Relaxed structures: amorphous Ge24Se56.2Te19.8

A learned potential made each cell by melting and quenching, and set its density. DFT then relaxed only the atoms.

A cell of the glass (Ge19Se45Te16), relaxed in r2SCAN-D3:
80
Lattice="13.8655 0 0 0 13.8655 0 0 0 13.8655" pbc="T T T"
Se 10.226 0.013 0.438
Ge 7.911 13.244 0.398
Se 12.882 5.53 0.599
Ge 8.21 7.252 0.771
Te 5.669 9.798 0.998
Se 10.195 8.533 1.074
Ge 5.648 1.16 1.479
Te 3.561 6.323 1.598
Se 3.307 1.201 1.843
Se 8.734 2.576 2.134
Se 6.706 13.071 2.405
Se 6.483 3.147 2.497
Se 6.915 6.784 2.711
Te 11.173 12.813 3.11
Te 0.119 0.195 3.225
Se 2.98 10.873 3.379
Se 3.827 4.716 3.541
Se 9.122 11.007 3.495
Se 1.432 7.523 3.854
Se 13.756 4.059 4.12
Te 10.56 5.239 4.301
Te 9.743 2.626 4.441
Te 0.681 11.507 4.387
Se 11.736 8.43 4.553
Ge 1.848 5.319 4.69
Te 8.436 6.91 4.73
Se 6.164 10.234 4.987
Ge 10.451 10.31 5.27
Te 0.325 1.932 5.405
Ge 4.016 11.05 5.474
Se 11.782 12.243 5.658
Te 0.11 8.546 5.821
Se 3.67 13.34 6.025
Se 5.176 2.708 6.111
Se 7.701 13.504 6.354
Ge 7.299 11.18 6.847
Se 5.815 7.191 6.936
Ge 5.566 0.478 7.036
Se 2.254 5.398 7.023
Se 2.876 9.634 7.076
Se 9.24 9.894 7.261
Ge 3.67 3.6 7.744
Se 8.014 4.051 7.69
Te 11.604 6.254 7.889
Ge 4.782 8.871 8.282
Te 0.457 12.431 8.261
Se 2 2.119 8.534
Ge 6.487 5.641 8.608
Se 6.087 10.792 8.847
Se 10.607 13.823 8.772
Ge 9.508 5.229 9.094
Te 5.764 0.611 9.586
Se 4.666 4.546 9.675
Ge 3.222 0.693 9.981
Se 2.263 12.369 10.02
Ge 12.593 13.308 9.993
Se 7.933 6.709 10.139
Ge 12.232 5.759 10.338
Se 4.107 8.203 10.455
Te 1.611 8.892 10.512
Se 9.456 0.585 10.708
Se 10.721 3.953 10.715
Se 0.602 5.122 10.774
Te 13.411 1.537 11.345
Se 11.536 7.716 11.487
Se 11.978 11.536 11.489
Se 3.313 1.731 12.12
Ge 10.062 12.668 12.207
Se 1.305 8.408 12.933
Se 8.205 11.315 12.882
Te 4.8 11.507 12.893
Ge 0.779 6.04 12.951
Se 6.71 1.12 13.2
Se 6.438 7.964 13.214
Se 2.338 11.833 13.512
Se 9.139 5.361 13.571
Ge 11.049 6.766 13.592
Ge 2.297 0.328 13.717
Se 13.783 0.774 13.717
Se 2.669 4.779 13.65

A cell of the glass (Ge19Se45Te16), relaxed in r2SCAN-D3:
80
Lattice="13.8655 0 0 0 13.8655 0 0 0 13.8655" pbc="T T T"
Se 13.36 7.333 0.166
Ge 2.508 2.423 0.288
Te 5.403 10.478 0.441
Se 12.481 11.14 0.58
Te 1.535 0.036 0.677
Se 4.699 3.187 0.932
Se 8.793 12.272 1.107
Ge 3.408 5.155 1.22
Te 12.971 1.045 1.415
Se 1.236 4.124 1.402
Se 7.811 5.296 1.478
Ge 9.436 10.022 1.558
Se 2.128 9.477 1.935
Se 11.594 10.167 2.557
Te 8.071 3.25 2.744
Se 7.922 8.801 2.907
Se 4.483 6.367 2.961
Se 11.347 6.678 3.148
Ge 2.719 7.827 3.515
Se 12.502 13.666 3.604
Se 11.145 4.437 3.732
Se 0.979 6.378 4.271
Se 2.378 12.486 4.277
Te 6.439 0.646 4.537
Se 1.494 2.267 4.452
Te 9.695 8.013 4.591
Ge 0.622 0.143 4.85
Se 6.719 3.634 4.776
Se 6.709 11.949 4.94
Se 3.845 9.219 5.099
Se 13.81 9.852 5.606
Te 8.713 1.588 5.772
Ge 2.14 10.735 5.823
Se 3.668 4.337 5.93
Te 12.415 4.169 6.034
Ge 0.358 7.581 6.193
Se 9.914 13.24 6.42
Te 5.872 7.504 6.692
Ge 2.126 2.682 6.769
Te 11.89 6.67 7.032
Ge 7.922 12.086 6.956
Se 13.736 13.643 7.057
Se 7.405 5.58 7.43
Se 3.653 0.974 7.499
Ge 3.792 6.106 7.452
Te 11.061 10.146 7.521
Se 8.505 9.915 7.768
Se 1.885 7.45 8.02
Se 2.752 11.127 8.066
Ge 1.963 13.361 8.159
Se 6.423 13.114 8.482
Te 0.703 3.815 8.783
Ge 6.55 5.184 9.59
Se 4.211 5.408 9.695
Te 12.082 11.277 9.775
Se 10.633 4.033 9.886
Se 6.774 2.848 10.029
Se 9.792 0.444 10.207
Te 9.877 6.528 10.203
Ge 7.746 13.099 10.428
Se 1.326 13.51 10.42
Ge 1.029 2.007 10.695
Ge 8.954 2.558 10.892
Se 13.83 5.506 10.989
Se 12.807 9.132 10.951
Se 8.224 10.924 11.248
Se 7.686 6.318 11.381
Se 2.935 2.783 11.857
Ge 12.26 4.15 11.917
Se 12.884 1.845 11.963
Se 4.263 10.01 12.035
Se 6.511 0.072 12.282
Se 1.961 10.179 12.296
Te 3.484 6.615 12.966
Se 9.454 2.489 13.233
Ge 12.062 9.152 13.21
Ge 7.257 11.869 13.211
Se 9.766 8.607 13.506
Te 10.458 4.754 13.753
Ge 1.695 8.283 13.781

A cell of the glass (Ge20Se46Te16), relaxed in r2SCAN-D3:
82
Lattice="13.9709 0 0 0 13.9709 0 0 0 13.9709" pbc="T T T"
Se 11.461 2.795 0.019
Se 5.828 12.338 0.289
Ge 7.247 0.27 0.395
Se 0.137 8.629 0.358
Se 6.088 5.925 0.484
Ge 10.698 4.906 0.9
Se 2.255 5.393 0.871
Se 9.413 10.932 1.129
Se 3.367 0.79 1.622
Se 2.904 10.83 1.622
Se 8.71 3.876 1.744
Ge 4.33 12.648 2.117
Te 3.463 6.957 2.433
Se 8.155 0.586 2.551
Te 12.326 5.421 2.823
Ge 8.858 12.349 2.956
Se 13.942 1.253 3.053
Se 1.252 7.967 3.323
Ge 2.243 1.468 3.56
Ge 2.304 10.042 3.781
Se 2.748 3.769 3.937
Se 7.216 10.933 3.979
Se 10.789 12.596 4.343
Te 5.401 12.618 4.5
Se 10.84 2.409 4.632
Se 0.765 11.649 4.607
Te 10.926 9.178 4.698
Ge 8.715 4.955 5.016
Ge 13.131 2.05 5.125
Se 7.297 7.06 5.088
Te 11.086 6.41 5.293
Se 5.912 3.526 5.447
Te 4.211 9.495 5.49
Se 2.941 0.626 5.707
Ge 10.147 0.445 5.797
Se 0.234 4.058 5.858
Ge 3.592 2.927 5.998
Ge 5.633 6.005 6.298
Te 3.233 7.027 6.281
Se 7.876 0.371 6.499
Se 13.441 0.252 6.685
Se 0.358 10.654 6.684
Ge 7.379 2.604 7.236
Te 11.739 9.884 7.204
Se 9.05 4.173 7.448
Se 11.376 0.313 7.798
Se 12.888 4.449 7.819
Se 2.876 4.133 7.929
Te 9.51 7.724 7.946
Te 13.5 6.939 7.973
Se 3.126 11.969 8.486
Se 6.26 6.096 8.59
Se 5.987 2.142 9.082
Ge 4.924 4.294 9.227
Se 1.576 6.897 9.5
Te 8.999 12.001 9.59
Te 4.811 10.582 9.748
Se 13.304 11.992 9.84
Te 1.825 1.311 10.143
Se 10.644 6.961 10.106
Ge 1.593 12.668 10.21
Te 6.557 12.465 10.711
Te 13.366 2.183 10.881
Te 0.464 5.637 11.443
Se 7.028 7.84 11.385
Se 4.321 4.513 11.495
Se 10.045 10.616 11.472
Se 8.372 4.178 11.658
Ge 8.974 6.463 11.729
Ge 13.543 11.382 12.132
Ge 5.235 6.579 12.34
Se 1.923 11.66 12.344
Se 12.81 9.15 12.421
Se 3.574 8.258 12.486
Se 8.988 0.187 12.758
Ge 1.632 7.06 13.26
Ge 10.266 12.212 13.282
Se 13.703 2.961 13.356
Se 5.952 2.096 13.601
Se 12.503 12.921 13.63
Se 10.27 6.932 13.696
Ge 7.342 4.017 13.786

A cell of the glass (Ge19Se45Te16), relaxed in r2SCAN-D3:
80
Lattice="13.8655 0 0 0 13.8655 0 0 0 13.8655" pbc="T T T"
Se 3.485 0.396 -0.001
Se 4.856 8.705 0.478
Ge 13.711 12.311 0.524
Se 11.711 11.054 0.566
Se 9.848 8.351 0.771
Te 13.434 1.007 0.874
Te 7.858 6.789 0.903
Se 2.512 5.297 1.138
Se 3.472 10.461 1.319
Se 6.125 3.552 1.535
Ge 7.107 1.364 1.639
Se 12.202 4.215 1.699
Ge 9.86 3.795 1.894
Se 9.47 1.465 2.193
Se 11.128 8.066 2.728
Te 1.112 11.832 2.769
Se 1.616 6.53 2.918
Te 5.61 13.781 3.078
Te 13.308 0.096 3.493
Se 7.606 8.963 3.702
Ge 5.806 3.814 3.842
Se 9.279 5.141 3.816
Se 3.404 3.158 3.911
Se 5.445 6.137 4.251
Ge 9.863 9.325 4.339
Te 8.157 12.8 4.285
Ge 3.143 5.596 4.449
Se 13.573 9.163 4.895
Se 10.526 11.482 4.853
Te 6.629 10.749 5.24
Se 6.946 2.427 5.369
Ge 8.999 3.622 5.617
Se 3.12 13.825 5.652
Se 12.503 5.531 5.816
Se 10.716 1.98 5.881
Ge 2.789 2.256 6.084
Se 0.486 2.623 6.127
Se 10.009 7.977 6.318
Ge 12.346 7.793 6.412
Se 2.531 6.101 6.658
Ge 0.256 10.245 6.926
Ge 0.525 4.832 6.999
Se 13.404 12.532 7.014
Se 2.563 10.624 7.334
Ge 1.849 12.9 7.47
Te 5.848 13.357 7.516
Se 9.065 4.86 7.67
Se 4.002 3.201 7.839
Ge 10.41 1.481 8.22
Se 7.309 7.974 8.226
Se 5.548 9.458 8.227
Se 9.941 12.993 8.291
Se 13.232 8.667 8.451
Ge 4.34 1.101 8.92
Te 8.337 2.837 9.038
Se 0.518 5.132 9.32
Se 12.519 1.455 9.392
Se 2.215 0.167 9.5
Se 9.123 8.828 9.549
Te 7.727 12.9 9.499
Te 3.818 8.059 9.681
Ge 12.959 3.545 10.404
Te 5.869 6.329 10.429
Se 5.292 1.999 10.859
Se 11.063 4.458 11.52
Te 5.03 11.605 11.556
Se 8.297 8.941 11.725
Te 1.534 7.878 12.046
Te 10.978 11.769 12.062
Se 0.495 3.342 12.34
Se 8.536 11.26 12.332
Ge 5.355 0.193 12.418
Se 4.648 5.233 12.413
Se 0.977 11.745 12.379
Se 7.524 0.645 13.28
Ge 12.683 4.787 13.258
Ge 3.153 11.962 13.307
Ge 3.453 6.942 13.528
Te 13.279 7.302 13.669
Se 8.903 4.721 13.757

A cell of the glass (Ge20Se46Te16), relaxed in r2SCAN-D3:
82
Lattice="13.9709 0 0 0 13.9709 0 0 0 13.9709" pbc="T T T"
Se 1.974 8.313 0.032
Se 1.496 1.648 0.143
Ge 6.303 9.163 0.339
Ge 12.83 12.924 0.376
Se 11.42 11.038 0.53
Se 12.321 7.237 0.963
Se 6.916 6.992 1.066
Ge 9.627 0.781 1.208
Se 0.836 12.036 1.36
Se 11.985 0.805 1.694
Te 13.938 5.475 1.68
Ge 2.039 0.052 1.763
Se 8.47 12.898 2.114
Se 8.65 2.687 2.211
Ge 1.718 7.393 2.209
Se 5.22 9.907 2.346
Se 4.317 13.591 2.252
Ge 10.335 11.52 2.627
Ge 5.576 7.644 2.902
Se 3.634 6.275 3.138
Se 9.547 9.329 3.105
Se 1.473 1.152 3.794
Te 0.516 9.021 3.819
Ge 3.773 0.764 4.284
Te 11.94 12.977 4.253
Ge 9.429 2.38 4.452
Se 4.955 2.807 4.452
Se 11.649 3.164 4.529
Se 6.787 7.151 4.89
Ge 8.182 9.065 5.102
Te 3.042 9.457 5.397
Se 6.857 10.978 5.64
Te 9.244 0.06 5.689
Se 8.269 3.949 5.764
Se 12.245 11.239 6.2
Te 1.772 12.169 6.217
Se 2.358 5.698 6.276
Se 4.052 13.427 6.265
Ge 6.378 2.679 6.37
Te 12.262 1.685 6.613
Se 0.73 2.369 6.716
Se 9.813 8.659 6.804
Se 6.975 0.521 7.032
Ge 1.899 7.83 7.181
Te 5.223 10.078 7.358
Se 13.555 8.168 7.71
Se 5.212 3.82 8.092
Te 1.377 4.331 8.218
Se 10.911 5.111 8.234
Te 8.978 6.756 8.299
Te 12.39 12.657 8.345
Se 1.653 11.73 8.582
Te 9.827 12.871 9.23
Se 2.766 7.96 9.441
Se 8.52 2.329 9.7
Se 7.746 9.637 9.726
Ge 0.453 8.086 9.908
Ge 6.374 3.259 10.109
Te 4.267 12.508 10.15
Te 10.103 10.34 10.338
Se 1.55 1.833 10.396
Ge 11.556 5.39 10.496
Ge 3.237 3.602 11.091
Te 6.956 5.576 11.21
Se 13.926 5.978 11.176
Se 6.485 12.981 11.375
Se 13.567 9.586 11.534
Se 5.116 2.035 11.609
Se 10.47 7.208 11.572
Se 11.696 3.325 11.651
Ge 6.861 10.667 11.678
Ge 9.371 2.779 11.858
Ge 1.31 0.327 12.135
Se 12.998 13.49 12.067
Se 2.706 12.347 12.159
Se 4.872 9.618 12.458
Ge 12.651 7.59 12.565
Se 9.246 0.613 12.862
Te 3.664 6.637 12.947
Se 8.092 4.347 13.114
Se 2.847 4.3 13.45
Se 8.283 10.144 13.507

A cell of the glass (Ge19Se45Te16), relaxed in r2SCAN-D3:
80
Lattice="13.8655 0 0 0 13.8655 0 0 0 13.8655" pbc="T T T"
Se 3.244 5.301 0.042
Te 3.853 7.98 0.182
Se 4.218 10.777 0.291
Se 10.344 11.119 0.313
Ge 9.046 9.115 0.443
Se 7.851 0.219 0.735
Se 0.167 9.896 0.741
Se 10.861 7.591 0.78
Se 11.861 4.077 0.982
Se 4.188 0.644 1.153
Ge 8.45 2.41 1.428
Te 10.942 1.861 1.772
Se 0.581 1.029 2.043
Se 7.248 9.287 1.965
Ge 6.192 0.543 2.385
Se 5.337 6.107 2.95
Ge 2.771 1.133 2.975
Se 6.941 2.651 3.234
Se 3.52 3.309 3.55
Se 3.938 9.691 3.599
Se 1.517 6.574 3.72
Se 6.458 12.597 3.869
Ge 8.081 8.375 3.988
Te 13.247 3.219 4.134
Se 10.46 8.145 4.091
Ge 3.7 7.389 4.179
Se 7.161 6.188 4.395
Ge 1.674 4.341 4.589
Se 2.621 13.358 4.658
Se 10.314 12.354 5.066
Te 12.843 12.697 5.216
Se 0.096 10.464 5.495
Ge 4.856 13.241 5.49
Se 12.249 5.059 5.665
Ge 5.027 9.694 5.71
Se 7.407 9.834 5.749
Se 5.51 1.459 6.468
Se 9.698 1.716 6.49
Se 4.182 7.619 6.499
Te 10.674 8.298 6.617
Se 1.986 4.19 6.953
Se 4.632 11.571 7.149
Te 9.295 13.113 7.29
Te 9.391 6.015 7.455
Ge 13.593 4.606 7.558
Te 0.541 10.067 8.026
Te 8.739 2.884 8.504
Se 5.677 4.592 8.738
Te 0.69 12.757 8.691
Se 12.949 2.625 8.781
Te 5.071 0.902 8.893
Se 13.374 6.572 8.85
Se 8.896 10.318 8.934
Te 7.084 6.784 8.951
Te 7.647 0.631 10.025
Ge 11 3.159 10.007
Se 3.164 7.184 10.109
Te 10.94 11.318 10.134
Se 5.12 9.939 10.225
Se 1.978 3.828 10.461
Ge 4.083 5.023 10.497
Ge 1.136 6.064 10.513
Ge 7.4 10.158 10.79
Se 10.821 5.278 11.067
Se 12.077 9.3 11.148
Se 1.879 10.019 11.058
Ge 1.594 12.395 11.11
Se 3.675 13.476 11.595
Se 10.775 1.741 11.904
Te 8.129 8.072 12.122
Ge 4.87 11.452 12.064
Se 7.239 12.151 12.065
Se 13.763 13.644 12.286
Se 0.127 6.841 12.533
Se 5.07 4.681 12.609
Ge 10.449 3.874 12.946
Ge 1.559 8.702 13.09
Te 1.007 1.697 13.46
Ge 11.94 9.472 13.559
Se 8.235 4.179 13.752
